Relaxed structures from a DFT study of Zn on Sn's site in free-standing monolayer SnS (puckered)

They can include metastable forms and reference structures, such as a clean host or a free molecule. Learned potentials proposed many of the starting structures, and made any amorphous part.

A slab (S50Sn49Zn, charge +2), relaxed in r2SCAN+rVV10:
100
Lattice="19.7938 0 0 0 21.7673 0 0 0 19" pbc="T T F"
Sn 19.68 0.014 7.943
S 2.578 1.992 7.855
Sn 4.135 4.258 7.946
Sn 11.905 4.316 8.015
Sn 15.765 4.403 8
Sn 19.712 4.432 8.006
Sn 0.102 8.571 8.017
Sn 3.993 8.653 8.008
Sn 7.915 8.678 7.978
Sn 11.782 8.717 7.978
Sn 15.705 8.804 8.025
Sn 0.055 12.991 7.987
Sn 3.964 12.988 7.988
Sn 7.874 13.039 7.988
Sn 11.897 12.985 8.022
Sn 15.921 13.031 7.985
Sn 0.01 17.347 7.988
Sn 7.933 17.317 7.984
Sn 3.949 17.37 8.029
Sn 11.889 17.438 8.003
Sn 15.837 17.407 7.987
Sn 11.891 21.739 8.007
Sn 15.801 21.731 7.99
Sn 7.996 0.245 8.066
Sn 8.008 4.343 8.053
S 17.752 2.707 8.408
S 5.984 6.917 8.419
S 13.79 7.059 8.444
S 14.038 11.097 8.397
S 2.009 11.246 8.444
S 9.894 11.341 8.438
S 17.841 11.297 8.431
S 5.936 15.637 8.446
S 9.923 15.607 8.414
S 17.844 15.65 8.41
S 13.835 15.687 8.428
S 13.857 19.975 8.443
S 17.799 19.986 8.417
S 9.853 20.092 8.44
S 5.704 20.415 8.444
S 9.936 2.571 8.509
S 13.868 2.605 8.476
S 18.162 6.563 8.462
S 2.059 6.886 8.451
S 9.884 6.942 8.472
S 5.943 11.276 8.458
S 2.005 15.638 8.451
S 2.02 20.15 8.498
S 6.026 2.567 8.551
Sn 3.784 0.095 8.795
Zn 1.764 2.101 10.171
S 0.022 0.528 10.448
S 15.871 0.416 10.518
S 0.603 4.101 10.47
S 4.098 4.704 10.501
S 11.876 4.786 10.542
S 15.762 4.901 10.546
S 0.04 9.103 10.543
S 7.92 9.117 10.518
S 11.849 9.204 10.529
S 0.021 13.442 10.527
S 3.974 13.454 10.532
S 7.926 13.477 10.534
S 15.845 13.5 10.513
S 0.009 17.835 10.52
S 15.851 17.816 10.535
S 7.84 17.931 10.487
S 11.833 17.864 10.537
S 11.91 0.389 10.559
S 7.911 0.499 10.621
S 7.969 4.773 10.584
S 16.063 8.879 10.568
S 3.989 9.066 10.553
S 11.987 13.356 10.554
S 3.953 17.881 10.566
Sn 13.83 10.859 10.944
Sn 9.942 15.136 10.947
Sn 13.89 2.121 11.008
Sn 17.847 2.207 10.952
Sn 2.057 6.256 10.969
Sn 5.98 6.533 10.969
Sn 9.92 6.525 11.017
Sn 13.768 6.564 11
Sn 17.66 6.664 10.972
Sn 2.027 10.811 10.989
Sn 5.927 10.824 10.999
Sn 17.92 10.838 10.968
Sn 9.833 10.895 10.991
Sn 1.993 15.16 10.992
Sn 5.927 15.196 10.988
Sn 13.905 15.242 10.958
Sn 17.845 15.201 10.958
Sn 5.913 19.605 11
Sn 9.889 19.646 10.966
Sn 13.848 19.558 10.989
Sn 17.786 19.584 10.956
S 3.672 0.878 11.075
Sn 9.959 2.142 11.067
Sn 6.002 2.399 11.145
Sn 1.902 19.534 11.064

A slab (S50Sn49Zn, charge +2), relaxed in r2SCAN+rVV10:
100
Lattice="19.7938 0 0 0 21.7673 0 0 0 19" pbc="T T F"
S 17.799 7.06 7.675
Sn 0.154 8.845 7.834
Sn 19.774 4.348 7.949
Sn 15.673 8.843 7.854
Sn 15.816 4.313 8.02
Sn 4.069 8.747 8.049
Sn 3.999 4.352 8.081
Sn 7.923 8.664 8.121
Sn 11.772 8.745 8.081
Sn 19.782 13.124 8.137
Sn 7.927 4.268 8.154
Sn 11.873 4.309 8.158
Sn 3.983 13.064 8.203
Sn 7.928 13.127 8.225
Sn 11.862 13.076 8.235
Sn 15.837 13.124 8.155
Sn 0.005 17.397 8.242
Sn 4.064 21.642 8.247
Sn 15.822 21.701 8.244
Sn 19.741 21.654 8.195
Sn 3.95 17.402 8.292
Sn 11.899 17.421 8.336
Sn 15.826 17.407 8.269
Sn 7.946 21.745 8.317
Sn 11.87 21.718 8.321
S 1.944 2.691 8.403
S 2.045 7.06 8.371
S 13.788 7.054 8.418
Sn 7.935 17.323 8.393
S 17.816 2.629 8.476
S 1.916 11.277 8.528
S 17.81 11.348 8.469
S 5.923 2.568 8.605
S 9.894 6.945 8.576
S 5.949 6.957 8.567
S 13.918 11.275 8.561
S 5.976 11.382 8.634
S 9.92 2.563 8.666
S 13.91 2.621 8.66
S 9.877 11.384 8.652
S 1.998 15.652 8.692
S 13.844 15.661 8.734
S 17.811 15.66 8.666
S 17.801 19.94 8.71
S 1.991 19.987 8.695
S 5.889 15.591 8.752
S 9.975 15.587 8.782
S 6.01 19.927 8.771
S 9.892 19.983 8.794
S 13.853 19.981 8.752
Sn 17.821 6.87 10.077
Zn 1.987 1.516 10.319
S 19.539 8.806 10.439
S 16.036 5.14 10.525
S 19.6 5.132 10.478
S 16.102 8.801 10.458
S 3.879 4.796 10.609
S 3.985 9.201 10.61
S 11.849 9.198 10.643
S 0.005 0.492 10.737
S 7.903 4.766 10.684
S 11.931 4.836 10.666
S 7.919 9.099 10.662
S 15.865 13.458 10.715
S 19.774 13.459 10.695
S 3.927 0.45 10.783
S 7.894 0.494 10.833
S 11.918 0.458 10.85
S 15.902 0.463 10.756
S 3.838 13.309 10.786
S 12.006 13.308 10.822
S 7.919 13.495 10.809
S 0.01 17.789 10.789
S 3.955 17.817 10.839
S 15.842 17.8 10.822
Sn 1.999 6.667 10.935
S 7.931 17.704 10.941
S 11.891 17.838 10.885
Sn 17.853 2.283 11.044
Sn 13.841 6.699 10.982
Sn 17.821 10.789 10.968
Sn 2.15 11.035 11.044
Sn 5.888 6.472 11.108
Sn 9.889 6.496 11.119
Sn 13.686 11.037 11.075
Sn 9.887 2.209 11.223
Sn 13.895 2.168 11.196
Sn 5.883 2.259 11.163
Sn 6.001 10.84 11.159
Sn 9.828 10.842 11.175
Sn 1.916 15.19 11.216
Sn 17.822 15.204 11.201
Sn 1.971 19.549 11.245
Sn 5.911 15.152 11.271
Sn 9.924 15.152 11.297
Sn 13.929 15.182 11.252
Sn 5.952 19.502 11.308
Sn 9.905 19.539 11.325
Sn 17.819 19.52 11.255
Sn 13.882 19.568 11.292

A slab (S50Sn49Zn, charge +2), relaxed in r2SCAN+rVV10:
100
Lattice="19.7938 0 0 0 21.7673 0 0 0 19" pbc="T T F"
S 17.818 2.709 7.598
Sn 0.106 4.567 7.675
Sn 15.692 4.497 7.829
S 2.03 2.797 7.902
Sn 4.092 4.444 7.9
Sn 19.751 21.621 7.955
Sn 7.929 4.299 8.056
Sn 11.787 4.398 8.083
Sn 19.776 8.81 8.107
Sn 3.998 21.694 8.089
Sn 15.832 21.72 8.055
Sn 3.982 8.744 8.178
Sn 7.921 8.792 8.236
Sn 15.83 8.796 8.186
Sn 7.927 21.723 8.2
Sn 11.88 21.749 8.193
Sn 11.861 8.723 8.252
Sn 0.002 13.07 8.287
Sn 3.956 13.078 8.339
Sn 15.812 13.074 8.318
Sn 0.001 17.308 8.253
Sn 3.991 17.345 8.337
Sn 15.811 17.333 8.298
S 13.818 2.709 8.413
S 1.921 6.958 8.437
Sn 11.882 13.08 8.397
Sn 7.927 17.413 8.39
Sn 11.857 17.395 8.399
S 5.932 2.596 8.459
S 17.812 7.034 8.455
Sn 7.925 12.989 8.45
S 9.901 2.592 8.563
S 13.921 6.929 8.575
S 5.967 7.043 8.594
S 9.869 7.03 8.637
S 1.927 20.016 8.606
S 17.802 19.987 8.558
S 2 11.327 8.714
S 17.801 11.333 8.697
S 5.914 20.01 8.701
S 9.92 20.016 8.722
S 13.92 20.061 8.715
S 9.957 11.24 8.819
S 5.897 11.258 8.79
S 13.825 11.32 8.773
S 2 15.617 8.766
S 5.981 15.635 8.842
S 13.827 15.638 8.827
S 17.798 15.601 8.75
S 9.88 15.671 8.878
Zn 1.926 1.856 9.947
Sn 17.89 2.559 10
S 19.667 4.454 10.32
S 16.183 4.451 10.424
S 16.119 0.826 10.524
S 19.704 0.863 10.457
S 3.924 4.769 10.481
S 3.748 0.64 10.575
S 7.882 4.732 10.596
S 11.846 4.846 10.641
S 7.863 0.49 10.708
S 11.947 0.534 10.694
S 15.864 9.102 10.747
S 19.778 9.105 10.672
S 3.835 8.943 10.763
S 11.993 8.94 10.843
S 7.898 9.109 10.824
S 0.005 13.446 10.838
S 19.776 17.838 10.772
S 15.869 17.863 10.823
Sn 17.93 6.412 10.938
Sn 2.095 6.569 10.94
S 15.829 13.444 10.872
S 3.959 13.467 10.892
S 11.87 13.475 10.95
S 3.92 17.886 10.857
S 11.913 17.932 10.925
S 7.901 17.954 10.915
Sn 5.828 2.27 11.023
Sn 13.892 2.374 10.978
S 7.929 13.365 10.997
Sn 9.874 2.19 11.121
Sn 5.915 6.438 11.098
Sn 13.674 6.703 11.089
Sn 17.83 19.597 11.126
Sn 9.795 6.476 11.152
Sn 1.924 10.809 11.228
Sn 17.83 10.843 11.225
Sn 1.949 19.604 11.16
Sn 5.87 10.749 11.298
Sn 9.888 10.78 11.328
Sn 13.924 10.823 11.287
Sn 1.967 15.195 11.31
Sn 17.819 15.181 11.295
Sn 13.893 19.627 11.252
Sn 5.918 19.655 11.256
Sn 9.9 19.696 11.276
Sn 5.936 15.162 11.368
Sn 9.892 15.176 11.402
Sn 13.87 15.195 11.362

A slab (S50Sn49Zn), relaxed in r2SCAN+rVV10:
100
Lattice="19.7938 0 0 0 21.7673 0 0 0 19" pbc="T T F"
Sn 4 4.402 7.914
Sn 19.754 4.402 7.911
S 1.98 2.701 8.034
Sn 7.931 4.345 7.999
Sn 11.877 4.346 8.041
Sn 15.822 4.345 7.996
Sn -0.002 8.714 8.041
Sn 3.964 8.715 8.043
Sn 4.023 21.708 7.984
Sn 19.735 21.709 7.982
Sn 7.924 8.719 8.081
Sn 11.876 8.712 8.081
Sn 15.831 8.72 8.077
Sn 3.964 13.057 8.089
Sn 7.926 13.061 8.113
Sn 11.877 13.065 8.129
Sn 15.828 13.06 8.11
Sn 19.791 13.057 8.087
Sn 3.965 17.389 8.068
Sn 7.927 17.405 8.105
Sn 11.877 17.417 8.121
Sn 15.828 17.405 8.102
Sn 19.79 17.39 8.067
Sn 7.933 21.765 8.054
Sn 11.877 21.754 8.059
Sn 15.821 21.762 8.05
S 5.942 2.618 8.384
S 17.811 2.618 8.379
S 1.982 6.974 8.427
S 1.981 20.028 8.435
S 9.899 2.608 8.463
S 13.854 2.607 8.46
S 5.944 6.986 8.472
S 9.899 6.975 8.488
S 13.855 6.976 8.486
S 17.811 6.985 8.468
S 1.981 11.328 8.507
S 5.947 11.328 8.524
S 9.903 11.326 8.547
S 13.851 11.324 8.544
S 17.808 11.327 8.52
S 1.981 15.667 8.512
S 5.948 15.67 8.532
S 17.807 15.671 8.529
S 5.956 20.005 8.498
S 9.897 20.025 8.513
S 13.855 20.024 8.511
S 17.799 20.004 8.494
S 9.902 15.681 8.563
S 13.852 15.682 8.561
Zn 1.981 1.65 10.02
S 0.063 0.53 10.512
S 3.897 0.528 10.515
S 0.034 4.709 10.468
S 3.926 4.709 10.471
S 7.903 4.772 10.533
S 15.851 4.774 10.529
S 7.882 0.47 10.567
S 11.877 0.451 10.582
S 15.873 0.469 10.563
S 11.879 4.783 10.57
S 0.005 9.126 10.577
S 3.956 9.127 10.579
S 7.915 9.127 10.618
S 11.878 9.122 10.62
S 15.841 9.125 10.613
S 0.002 13.497 10.618
S 3.958 13.497 10.62
S 7.919 13.498 10.646
S 15.837 13.497 10.642
S 0.008 17.862 10.59
S 3.953 17.862 10.592
S 7.912 17.874 10.636
S 11.878 17.887 10.647
S 15.843 17.875 10.633
S 11.879 13.5 10.662
Sn 5.879 2.262 10.929
Sn 17.875 2.261 10.924
Sn 1.98 6.44 10.944
Sn 9.877 2.177 11
Sn 13.88 2.177 10.997
Sn 5.883 6.458 10.983
Sn 9.885 6.503 11.008
Sn 13.871 6.506 11.007
Sn 17.871 6.458 10.98
Sn 1.98 10.85 11.032
Sn 5.929 10.851 11.048
Sn 17.826 10.85 11.045
Sn 1.98 15.231 11.045
Sn 1.98 19.611 10.98
Sn 5.936 19.586 11.031
Sn 9.896 19.624 11.048
Sn 13.86 19.625 11.047
Sn 17.818 19.589 11.028
Sn 13.862 10.849 11.068
Sn 9.894 10.85 11.07
Sn 5.934 15.225 11.061
Sn 9.897 15.228 11.089
Sn 13.86 15.228 11.087
Sn 17.821 15.226 11.059

A slab (S50Sn49Zn), relaxed in r2SCAN+rVV10:
100
Lattice="19.7938 0 0 0 21.7673 0 0 0 19" pbc="T T F"
S 2.064 2.564 7.796
Sn 4.04 4.324 7.856
Sn 0.066 4.298 8.02
Sn 7.955 4.315 8.041
Sn 19.731 21.675 8.002
Sn 3.934 0.033 8.082
Sn 11.878 4.319 8.1
Sn 15.829 4.364 8.088
Sn 0.06 8.688 8.144
Sn 3.955 8.687 8.144
Sn 7.938 8.754 8.135
Sn 7.894 21.723 8.13
Sn 11.862 21.708 8.135
Sn 15.807 21.725 8.108
Sn 15.857 8.699 8.179
Sn 11.865 8.758 8.156
Sn 0.016 13.064 8.196
Sn 3.97 13.07 8.186
Sn 7.911 13.083 8.221
Sn 15.864 13.07 8.231
Sn 0.001 17.389 8.158
Sn 3.967 17.407 8.174
Sn 7.933 17.396 8.239
Sn 11.878 17.406 8.231
Sn 15.828 17.394 8.199
Sn 11.919 13.045 8.274
S 5.984 2.584 8.421
S 17.779 2.624 8.445
S 9.911 2.576 8.515
S 13.87 2.615 8.54
S 1.979 6.91 8.527
S 17.887 6.922 8.522
S 5.98 7.013 8.498
S 1.97 20.018 8.484
S 17.779 19.962 8.535
S 9.914 7.01 8.553
S 13.836 7.026 8.565
S 1.996 11.339 8.611
S 5.941 11.326 8.616
S 17.816 11.322 8.624
S 1.981 15.659 8.61
S 5.953 15.673 8.649
S 17.813 15.659 8.632
S 5.899 20.026 8.614
S 9.894 19.991 8.609
S 13.84 19.973 8.585
S 13.932 11.256 8.661
S 9.91 11.36 8.657
S 9.913 15.634 8.675
S 13.848 15.665 8.68
Zn 1.777 2.087 10.07
S 4.049 4.692 10.434
S 0.05 0.516 10.491
S 7.865 0.447 10.634
S 15.845 0.417 10.617
S 3.693 0.743 10.558
S 0.503 4.129 10.568
S 7.931 4.765 10.57
S 11.851 4.769 10.626
S 15.812 4.876 10.629
S 11.877 0.434 10.654
S 0.041 9.144 10.679
S 3.959 9.098 10.679
S 7.916 9.133 10.681
S 11.87 9.159 10.712
S 0.006 13.486 10.729
S 3.962 13.503 10.721
S 0.012 17.879 10.674
S 3.932 17.871 10.692
S 15.849 17.866 10.728
S 15.969 8.98 10.757
S 11.929 13.44 10.812
S 7.91 13.492 10.76
S 15.853 13.504 10.762
S 7.904 17.871 10.767
S 11.867 17.867 10.754
Sn 17.887 2.199 10.98
Sn 5.796 2.253 10.986
Sn 2.018 6.213 11.021
Sn 5.934 6.462 11.003
Sn 17.643 6.712 11.028
Sn 1.965 19.673 11.036
Sn 9.842 2.15 11.057
Sn 13.872 2.138 11.067
Sn 9.869 6.498 11.066
Sn 13.771 6.517 11.085
Sn 5.918 10.834 11.135
Sn 2.02 10.851 11.135
Sn 17.903 10.87 11.141
Sn 1.987 15.243 11.142
Sn 5.92 19.597 11.128
Sn 9.891 19.624 11.149
Sn 13.861 19.613 11.129
Sn 17.821 19.613 11.08
Sn 13.857 10.829 11.164
Sn 9.862 10.871 11.175
Sn 5.927 15.233 11.176
Sn 9.913 15.194 11.196
Sn 13.885 15.236 11.204
Sn 17.837 15.241 11.163

A slab (S50Sn49Zn), relaxed in r2SCAN+rVV10:
100
Lattice="19.7938 0 0 0 21.7673 0 0 0 19" pbc="T T F"
Sn 3.999 4.41 7.903
Sn 19.754 4.41 7.901
S 1.979 2.709 8.016
Sn 7.931 4.351 7.99
Sn 11.876 4.353 8.032
Sn 15.822 4.352 7.989
Sn 3.965 8.726 8.044
Sn 19.788 8.726 8.043
Sn 4.021 21.709 7.973
Sn 19.732 21.708 7.972
Sn 7.933 21.764 8.041
Sn 11.876 21.754 8.047
Sn 15.818 21.765 8.038
Sn 7.923 8.73 8.087
Sn 11.876 8.721 8.089
Sn 15.828 8.73 8.085
Sn 3.963 13.061 8.097
Sn 7.927 13.064 8.124
Sn 11.876 13.069 8.145
Sn 15.826 13.064 8.121
Sn 19.789 13.06 8.095
Sn 3.965 17.385 8.068
Sn 7.926 17.402 8.106
Sn 11.875 17.416 8.123
Sn 15.825 17.402 8.102
Sn 19.788 17.386 8.066
S 5.942 2.625 8.371
S 9.899 2.613 8.45
S 13.854 2.614 8.449
S 17.811 2.625 8.368
S 1.979 6.986 8.421
S 1.98 20.029 8.425
S 5.944 6.994 8.471
S 9.898 6.983 8.489
S 13.854 6.983 8.489
S 17.808 6.994 8.468
S 1.979 11.331 8.517
S 5.946 11.332 8.535
S 17.806 11.332 8.533
S 1.98 15.665 8.516
S 5.948 15.667 8.537
S 17.804 15.668 8.534
S 5.956 20.004 8.484
S 9.897 20.024 8.502
S 13.855 20.025 8.501
S 17.796 20.004 8.48
S 9.903 11.328 8.563
S 13.849 11.328 8.561
S 9.901 15.68 8.572
S 13.851 15.68 8.57
Zn 1.979 1.656 10.002
S 0.063 0.533 10.499
S 3.895 0.534 10.501
S 15.872 0.473 10.549
S 0.034 4.716 10.458
S 3.924 4.717 10.46
S 7.9 4.772 10.525
S 15.853 4.772 10.523
S 7.88 0.473 10.552
S 11.876 0.454 10.568
S 11.877 4.783 10.562
S 0.004 9.128 10.581
S 3.954 9.128 10.583
S 7.913 9.128 10.626
S 11.876 9.12 10.631
S 15.84 9.127 10.624
S 0.001 13.5 10.626
S 3.956 13.5 10.628
S 0.007 17.866 10.586
S 3.951 17.866 10.588
S 7.909 17.882 10.634
S 11.877 17.893 10.647
S 15.843 17.882 10.631
S 7.916 13.501 10.658
S 11.877 13.505 10.678
S 15.836 13.501 10.655
Sn 5.881 2.266 10.916
Sn 17.872 2.266 10.913
Sn 1.979 6.447 10.936
Sn 9.875 2.18 10.986
Sn 13.877 2.18 10.985
Sn 5.882 6.459 10.981
Sn 9.884 6.502 11.007
Sn 13.87 6.502 11.007
Sn 17.87 6.46 10.978
Sn 1.979 10.851 11.04
Sn 1.979 19.618 10.971
Sn 5.933 19.597 11.02
Sn 9.894 19.633 11.04
Sn 13.859 19.634 11.038
Sn 17.818 19.597 11.017
Sn 9.893 10.848 11.084
Sn 13.86 10.848 11.082
Sn 5.926 10.851 11.058
Sn 17.826 10.851 11.056
Sn 1.978 15.236 11.051
Sn 5.931 15.23 11.067
Sn 9.894 15.233 11.099
Sn 13.859 15.234 11.097
Sn 17.82 15.231 11.064

A slab (S50Sn49Zn, charge +1, net moment 1 μB), relaxed in r2SCAN+rVV10:
100
Lattice="19.7938 0 0 0 21.7673 0 0 0 19" pbc="T T F"
S 2.059 2.561 7.888
Sn 4.038 4.356 7.922
Sn 19.727 21.711 8.027
Sn 7.888 0.023 8.139
Sn 7.955 4.321 8.064
Sn 11.886 4.329 8.097
Sn 15.828 4.402 8.123
Sn 0.072 8.667 8.144
Sn 11.864 8.746 8.121
Sn 7.942 8.751 8.104
Sn 0.023 13.05 8.134
Sn 3.966 13.055 8.123
Sn 7.904 13.06 8.138
Sn 15.878 13.055 8.148
Sn 0.007 17.392 8.098
Sn 3.961 17.408 8.114
Sn 11.874 17.416 8.14
Sn 15.831 17.404 8.118
Sn 11.861 21.741 8.101
Sn 15.814 21.737 8.091
Sn 3.899 0.126 8.243
Sn 3.952 8.674 8.154
Sn 15.872 8.68 8.173
Sn 11.926 13.025 8.178
Sn 7.923 17.397 8.154
Sn 0.089 4.307 8.254
S 5.952 2.578 8.457
S 9.909 2.584 8.517
S 13.885 2.627 8.539
S 17.814 2.667 8.487
S 17.929 6.865 8.527
S 5.98 7.007 8.498
S 9.911 6.993 8.528
S 13.848 7.016 8.547
S 1.986 15.655 8.538
S 17.824 15.665 8.539
S 9.878 20.029 8.542
S 13.846 19.992 8.515
S 17.785 19.969 8.502
S 1.985 20.07 8.485
S 1.97 6.87 8.569
S 13.95 11.226 8.572
S 2 11.322 8.568
S 5.931 11.296 8.553
S 9.913 11.341 8.576
S 17.823 11.308 8.571
S 9.902 15.636 8.555
S 5.95 15.669 8.559
S 13.842 15.671 8.57
S 5.852 20.113 8.575
Zn 1.774 2.081 10.202
S 0.032 0.498 10.533
S 4.074 4.72 10.501
S 11.88 0.426 10.634
S 15.849 0.412 10.61
S 7.937 4.769 10.595
S 11.858 4.774 10.627
S 0.018 17.869 10.626
S 3.94 17.86 10.644
S 7.865 0.457 10.657
S 3.685 0.77 10.712
S 15.81 4.892 10.666
S 15.985 8.974 10.745
S 3.958 9.096 10.685
S 7.924 9.143 10.651
S 0.04 9.155 10.675
S 11.874 9.171 10.675
S 11.934 13.435 10.719
S 0.005 13.487 10.672
S 3.969 13.503 10.663
S 7.916 13.483 10.681
S 15.849 13.517 10.682
S 15.839 17.847 10.658
S 7.891 17.883 10.686
S 11.856 17.867 10.672
S 0.553 4.096 10.764
Sn 17.867 2.177 11.036
Sn 5.828 2.289 11.044
Sn 5.967 6.504 11.021
Sn 1.961 19.646 11.039
Sn 17.812 19.594 11.047
Sn 13.869 2.137 11.067
Sn 9.862 2.153 11.068
Sn 2.054 6.247 11.094
Sn 9.883 6.511 11.054
Sn 13.766 6.537 11.086
Sn 17.639 6.738 11.053
Sn 2.021 10.871 11.104
Sn 5.925 10.85 11.086
Sn 9.864 10.896 11.112
Sn 13.848 10.86 11.089
Sn 17.906 10.893 11.102
Sn 1.99 15.244 11.074
Sn 5.933 15.24 11.093
Sn 9.915 15.198 11.082
Sn 13.884 15.257 11.102
Sn 17.835 15.253 11.076
Sn 5.913 19.598 11.096
Sn 9.886 19.636 11.084
Sn 13.854 19.604 11.061

A slab (S50Sn49Zn, charge +2), relaxed in HSE06:
100
Lattice="19.8228 0 0 0 22.1929 0 0 0 19" pbc="T T F"
S 17.838 2.792 7.615
Sn 0.116 4.63 7.723
Sn 4.111 4.544 7.946
Sn 15.724 4.562 7.868
S 2.057 2.89 7.951
Sn 19.766 22.034 8.004
Sn 7.948 4.377 8.079
Sn 11.802 4.49 8.119
Sn 19.799 8.954 8.143
Sn 4.005 22.114 8.141
Sn 15.863 22.141 8.118
Sn 3.988 8.913 8.186
Sn 15.864 8.943 8.218
Sn 7.94 8.981 8.235
Sn 11.884 8.894 8.257
Sn -0.001 13.324 8.325
Sn 19.821 17.65 8.315
Sn 7.94 22.151 8.258
Sn 11.905 22.177 8.258
S 13.829 2.798 8.417
S 1.926 7.122 8.425
Sn 3.953 13.333 8.366
Sn 11.911 13.335 8.418
Sn 15.841 13.326 8.354
Sn 3.992 17.684 8.385
Sn 11.877 17.727 8.445
Sn 15.84 17.673 8.359
Sn 7.938 17.75 8.435
S 5.942 2.685 8.459
S 17.842 7.169 8.467
Sn 7.935 13.241 8.458
S 9.922 2.674 8.561
S 13.932 7.104 8.553
S 5.988 7.231 8.558
S 9.883 7.21 8.599
S 1.925 20.448 8.639
S 17.822 20.405 8.602
S 1.998 11.574 8.694
S 17.829 11.585 8.685
S 5.929 20.428 8.716
S 9.936 20.444 8.733
S 5.899 11.507 8.751
S 9.973 11.501 8.78
S 13.854 11.566 8.75
S 17.827 15.935 8.76
S 1.998 15.955 8.772
S 5.986 15.971 8.84
S 13.851 15.974 8.831
S 13.947 20.488 8.754
S 9.895 15.998 8.874
Zn 1.933 1.886 9.983
Sn 17.92 2.621 10.011
S 19.668 4.502 10.352
S 19.709 0.919 10.479
S 16.229 4.509 10.457
S 3.967 4.96 10.516
S 3.772 0.676 10.615
S 16.155 0.909 10.561
S 7.902 4.867 10.607
S 11.967 0.586 10.743
S 11.857 5.005 10.667
S 19.805 9.309 10.698
S 7.875 0.543 10.754
S 3.834 9.131 10.77
S 12.014 9.138 10.847
S 7.916 9.348 10.82
S 15.89 9.305 10.768
S 19.805 18.213 10.829
Sn 17.966 6.472 10.932
Sn 2.153 6.783 10.929
S 0.007 13.728 10.872
S 15.853 13.728 10.903
S 3.965 13.753 10.913
S 15.892 18.228 10.878
S 3.927 18.258 10.897
S 7.918 18.326 10.95
Sn 5.845 2.326 11.014
Sn 13.918 2.439 10.977
S 7.935 13.636 11.002
S 11.889 13.757 10.964
S 11.925 18.3 10.961
Sn 9.893 2.244 11.114
Sn 5.965 6.608 11.063
Sn 9.806 6.629 11.109
Sn 13.665 6.886 11.066
Sn 1.926 11.013 11.196
Sn 5.889 10.981 11.25
Sn 17.856 11.052 11.201
Sn 1.955 19.972 11.185
Sn 17.853 19.959 11.163
Sn 9.907 11.014 11.28
Sn 13.945 11.023 11.254
Sn 1.97 15.48 11.305
Sn 17.846 15.461 11.294
Sn 5.929 20.024 11.263
Sn 13.91 19.984 11.281
Sn 9.916 20.07 11.278
Sn 5.946 15.443 11.354
Sn 9.904 15.449 11.385
Sn 13.892 15.478 11.355

A slab (S50Sn49Zn, charge +1, net moment 1 μB), relaxed in HSE06:
100
Lattice="19.8228 0 0 0 22.1929 0 0 0 19" pbc="T T F"
S 2.182 2.455 7.937
Sn 4.056 4.368 7.933
Sn 7.937 8.893 8.048
Sn 19.712 0.013 8.051
Sn 7.901 0.092 8.148
Sn 0.09 4.308 8.148
Sn 7.966 4.379 8.062
Sn 11.905 4.399 8.072
Sn 15.836 4.482 8.104
Sn 0.078 8.788 8.108
Sn 3.945 8.813 8.108
Sn 15.903 8.789 8.092
Sn 11.868 8.888 8.057
Sn 0.016 13.272 8.097
Sn 3.961 13.28 8.088
Sn 7.903 13.298 8.092
Sn 11.934 13.261 8.122
Sn 15.891 13.283 8.099
Sn 0.001 17.715 8.078
Sn 3.947 17.723 8.109
Sn 7.913 17.717 8.112
Sn 11.874 17.762 8.116
Sn 15.845 17.752 8.1
Sn 11.868 22.149 8.092
Sn 15.815 22.141 8.081
S 5.98 7.145 8.423
S 9.91 7.134 8.445
Sn 3.843 0.21 8.49
S 5.949 2.61 8.476
S 9.92 2.655 8.484
S 13.896 2.705 8.5
S 17.82 2.742 8.466
S 1.985 7.019 8.524
S 17.957 6.984 8.467
S 13.856 7.159 8.457
S 1.992 11.545 8.492
S 5.935 11.537 8.478
S 13.954 11.467 8.476
S 17.839 11.536 8.483
S 9.919 11.582 8.476
S 1.981 15.978 8.49
S 5.932 15.993 8.501
S 9.885 15.988 8.493
S 13.851 16.021 8.493
S 17.855 16.011 8.472
S 13.851 20.396 8.482
S 17.81 20.404 8.467
S 9.86 20.468 8.497
S 2.008 20.614 8.471
S 5.779 20.67 8.539
Zn 1.735 2.15 10.275
S 4.098 4.835 10.488
S 11.891 0.449 10.618
S 15.856 0.442 10.594
S 19.817 0.552 10.56
S 7.944 4.888 10.572
S 11.865 4.904 10.588
S 15.811 5.036 10.635
S 0.028 9.341 10.623
S 3.967 9.294 10.628
S 7.932 9.342 10.583
S 11.882 9.369 10.599
S 11.932 13.726 10.649
S 3.963 13.766 10.62
S 7.919 13.759 10.624
S 15.865 13.804 10.616
S 19.815 13.751 10.624
S 11.848 18.235 10.639
S 15.857 18.211 10.631
S 0.025 18.262 10.592
S 3.929 18.257 10.625
S 7.852 18.289 10.622
S 7.882 0.523 10.671
S 0.547 4.203 10.669
S 15.996 9.148 10.655
S 3.688 0.873 10.883
Sn 5.979 6.646 10.94
Sn 9.903 2.194 11.029
Sn 13.879 2.161 11.015
Sn 17.85 2.221 11.003
Sn 2.053 6.343 11.025
Sn 9.899 6.644 10.968
Sn 13.77 6.678 10.997
Sn 17.628 6.891 10.984
Sn 5.932 11.047 11.002
Sn 13.868 11.036 10.98
Sn 2.02 11.057 11.019
Sn 9.871 11.102 11.002
Sn 17.918 11.071 11.002
Sn 1.978 15.491 11.015
Sn 5.932 15.498 11.024
Sn 9.917 15.471 11.009
Sn 13.889 15.537 11.011
Sn 17.851 15.521 11
Sn 1.946 20.006 11.017
Sn 5.895 19.99 11.048
Sn 9.879 20.006 11.019
Sn 13.855 19.952 11.016
Sn 17.818 19.965 10.996
Sn 5.898 2.387 11.067
